Relaxed structures: CuGa4AlTe8

A uniaxial stress strained CuGa4AlTe8 along [001]. Positive strain is tensile. The atoms and the rest of the lattice relaxed, so that the only stress is the imposed one.

CuGa4AlTe8 (P-42m), -3% uniaxial strain along [001], relaxed in HSE06 (VASP):
{"group": "P-42m", "cell": {"a": 5.993, "c": 11.683}, "sites": [["Al", "1b", 0.5, 0.5, 0.5], ["Cu", "1a", 0, 0, 0], ["Ga", "4m", 0, 0.5, 0.2442], ["Te", "4n", 0.2335, 0.2335, 0.3853], ["Te", "4n", 0.2611, 0.2611, 0.8859]]}

CuGa4AlTe8 (P-42m), -3% uniaxial strain along [001], relaxed in PBEsol (VASP):
{"group": "P-42m", "cell": {"a": 5.953, "c": 11.476}, "sites": [["Al", "1b", 0.5, 0.5, 0.5], ["Cu", "1a", 0, 0, 0], ["Ga", "4m", 0, 0.5, 0.2426], ["Te", "4n", 0.228, 0.228, 0.3865], ["Te", "4n", 0.2641, 0.2641, 0.8923]]}

CuGa4AlTe8 (P-42m), -3% uniaxial strain along [001], relaxed in r2SCAN (VASP):
{"group": "P-42m", "cell": {"a": 6.007, "c": 11.679}, "sites": [["Al", "1b", 0.5, 0.5, 0.5], ["Cu", "1a", 0, 0, 0], ["Ga", "4m", 0, 0.5, 0.2435], ["Te", "4n", 0.2341, 0.2341, 0.3845], ["Te", "4n", 0.2594, 0.2594, 0.8875]]}

CuGa4AlTe8 (P-42m), -1.5% uniaxial strain along [001], relaxed in HSE06 (VASP):
{"group": "P-42m", "cell": {"a": 5.965, "c": 11.863}, "sites": [["Al", "1b", 0.5, 0.5, 0.5], ["Cu", "1a", 0, 0, 0], ["Ga", "4m", 0, 0.5, 0.2445], ["Te", "4n", 0.2336, 0.2336, 0.3847], ["Te", "4n", 0.2605, 0.2605, 0.8846]]}

CuGa4AlTe8 (P-42m), -1.5% uniaxial strain along [001], relaxed in PBEsol (VASP):
{"group": "P-42m", "cell": {"a": 5.923, "c": 11.654}, "sites": [["Al", "1b", 0.5, 0.5, 0.5], ["Cu", "1a", 0, 0, 0], ["Ga", "4m", 0, 0.5, 0.2426], ["Te", "4n", 0.228, 0.228, 0.3858], ["Te", "4n", 0.2639, 0.2639, 0.8913]]}

CuGa4AlTe8 (P-42m), -1.5% uniaxial strain along [001], relaxed in r2SCAN (VASP):
{"group": "P-42m", "cell": {"a": 5.978, "c": 11.859}, "sites": [["Al", "1b", 0.5, 0.5, 0.5], ["Cu", "1a", 0, 0, 0], ["Ga", "4m", 0, 0.5, 0.244], ["Te", "4n", 0.2341, 0.2341, 0.3841], ["Te", "4n", 0.259, 0.259, 0.8863]]}

CuGa4AlTe8 (P-42m), +1.5% uniaxial strain along [001], relaxed in HSE06 (VASP):
{"group": "P-42m", "cell": {"a": 5.918, "c": 12.225}, "sites": [["Al", "1b", 0.5, 0.5, 0.5], ["Cu", "1a", 0, 0, 0], ["Ga", "4m", 0, 0.5, 0.2454], ["Te", "4n", 0.2341, 0.2341, 0.3837], ["Te", "4n", 0.2591, 0.2591, 0.8817]]}

CuGa4AlTe8 (P-42m), +1.5% uniaxial strain along [001], relaxed in PBEsol (VASP):
{"group": "P-42m", "cell": {"a": 5.869, "c": 12.009}, "sites": [["Al", "1b", 0.5, 0.5, 0.5], ["Cu", "1a", 0, 0, 0], ["Ga", "4m", 0, 0.5, 0.2429], ["Te", "4n", 0.2284, 0.2284, 0.3844], ["Te", "4n", 0.2631, 0.2631, 0.8893]]}

CuGa4AlTe8 (P-42m), +1.5% uniaxial strain along [001], relaxed in r2SCAN (VASP):
{"group": "P-42m", "cell": {"a": 5.926, "c": 12.221}, "sites": [["Al", "1b", 0.5, 0.5, 0.5], ["Cu", "1a", 0, 0, 0], ["Ga", "4m", 0, 0.5, 0.244], ["Te", "4n", 0.2347, 0.2347, 0.3826], ["Te", "4n", 0.2581, 0.2581, 0.8844]]}

CuGa4AlTe8 (P-42m), +3% uniaxial strain along [001], relaxed in HSE06 (VASP):
{"group": "P-42m", "cell": {"a": 5.905, "c": 12.405}, "sites": [["Al", "1b", 0.5, 0.5, 0.5], ["Cu", "1a", 0, 0, 0], ["Ga", "4m", 0, 0.5, 0.2459], ["Te", "4n", 0.2347, 0.2347, 0.3832], ["Te", "4n", 0.2581, 0.2581, 0.8801]]}

CuGa4AlTe8 (P-42m), +3% uniaxial strain along [001], relaxed in PBEsol (VASP):
{"group": "P-42m", "cell": {"a": 5.845, "c": 12.186}, "sites": [["Al", "1b", 0.5, 0.5, 0.5], ["Cu", "1a", 0, 0, 0], ["Ga", "4m", 0, 0.5, 0.243], ["Te", "4n", 0.2288, 0.2288, 0.3836], ["Te", "4n", 0.2625, 0.2625, 0.8882]]}

CuGa4AlTe8 (P-42m), +3% uniaxial strain along [001], relaxed in r2SCAN (VASP):
{"group": "P-42m", "cell": {"a": 5.904, "c": 12.401}, "sites": [["Al", "1b", 0.5, 0.5, 0.5], ["Cu", "1a", 0, 0, 0], ["Ga", "4m", 0, 0.5, 0.2444], ["Te", "4n", 0.2349, 0.2349, 0.3822], ["Te", "4n", 0.2575, 0.2575, 0.8831]]}

CuGa4AlTe8 (P-42m), +3% uniaxial strain along [001], other dimensions held, relaxed in HSE06 (VASP):
{"group": "P-42m", "cell": {"a": 5.937, "c": 12.405}, "sites": [["Al", "1b", 0.5, 0.5, 0.5], ["Cu", "1a", 0, 0, 0], ["Ga", "4m", 0, 0.5, 0.246], ["Te", "4n", 0.2359, 0.2359, 0.383], ["Te", "4n", 0.257, 0.257, 0.8796]]}

CuGa4AlTe8 (P-42m), +3% uniaxial strain along [001], other dimensions held, relaxed in PBEsol (VASP):
{"group": "P-42m", "cell": {"a": 5.894, "c": 12.186}, "sites": [["Al", "1b", 0.5, 0.5, 0.5], ["Cu", "1a", 0, 0, 0], ["Ga", "4m", 0, 0.5, 0.243], ["Te", "4n", 0.2305, 0.2305, 0.3833], ["Te", "4n", 0.2608, 0.2608, 0.8877]]}

CuGa4AlTe8 (P-42m), +3% uniaxial strain along [001], other dimensions held, relaxed in r2SCAN (VASP):
{"group": "P-42m", "cell": {"a": 5.952, "c": 12.401}, "sites": [["Al", "1b", 0.5, 0.5, 0.5], ["Cu", "1a", 0, 0, 0], ["Ga", "4m", 0, 0.5, 0.2444], ["Te", "4n", 0.2365, 0.2365, 0.3819], ["Te", "4n", 0.256, 0.256, 0.8826]]}
